Relaxed structures from a DFT study of rutile TiO2 with 2 Y for Ti and 1 O vacancy in 8 formula units; lowest arrangement found, (110) film at +2% biaxial strain

They can include metastable forms, forms that only their symmetry keeps from distorting, and reference structures, such as a clean host or a free molecule. Many lattices were held, and may come from another functional. Learned potentials proposed many of the starting structures, and made any amorphous part.

A crystal, started in the rutile structure (Ti6Y2O15), relaxed in PBEsol while clamped as a (110) film:
{"group": "Imm2", "cell": {"a": 6.474, "b": 12.756, "c": 6.976}, "sites": [["O", "2a", 0, 0, 0.3027], ["O", "2a", 0, 0, 0.6751], ["O", "2b", 0, 0.5, 0.3197], ["O", "4d", 0, 0.2433, 0.6558], ["O", "4d", 0, 0.2496, 0.3021], ["O", "8e", 0.2003, 0.3927, 0.9942], ["O", "8e", 0.2128, 0.1097, 0.0056], ["Ti", "2a", 0, 0, 0.043], ["Ti", "2b", 0, 0.5, 0.0602], ["Ti", "4d", 0, 0.1151, 0.511], ["Ti", "4d", 0, 0.3557, 0.4645], ["Y", "4d", 0, 0.2508, 0.9756]]}

A crystal, started in the rutile structure (Ti6Y2O15), relaxed in r2SCAN+rVV10 while clamped as a (110) film:
{"group": "Imm2", "cell": {"a": 6.472, "b": 12.822, "c": 6.957}, "sites": [["O", "2a", 0, 0, 0.3021], ["O", "2a", 0, 0, 0.6775], ["O", "2b", 0, 0.5, 0.3173], ["O", "4d", 0, 0.2424, 0.6561], ["O", "4d", 0, 0.2506, 0.3028], ["O", "8e", 0.2007, 0.3928, 0.9922], ["O", "8e", 0.2135, 0.1095, 0.007], ["Ti", "2a", 0, 0, 0.042], ["Ti", "2b", 0, 0.5, 0.0576], ["Ti", "4d", 0, 0.1148, 0.5113], ["Ti", "4d", 0, 0.3563, 0.4658], ["Y", "4d", 0, 0.2507, 0.9764]]}

A crystal, started in the rutile structure (Ti6Y2O15), relaxed in LDA while clamped as a (110) film:
{"group": "Imm2", "cell": {"a": 6.43, "b": 12.67, "c": 6.874}, "sites": [["O", "2a", 0, 0, 0.3024], ["O", "2a", 0, 0, 0.6786], ["O", "2b", 0, 0.5, 0.3223], ["O", "4d", 0, 0.2437, 0.6563], ["O", "4d", 0, 0.2475, 0.3026], ["O", "8e", 0.2004, 0.3929, 0.995], ["O", "8e", 0.213, 0.1097, 0.0042], ["Ti", "2a", 0, 0, 0.0379], ["Ti", "2b", 0, 0.5, 0.0604], ["Ti", "4d", 0, 0.1151, 0.5099], ["Ti", "4d", 0, 0.3555, 0.4646], ["Y", "4d", 0, 0.2508, 0.9765]]}
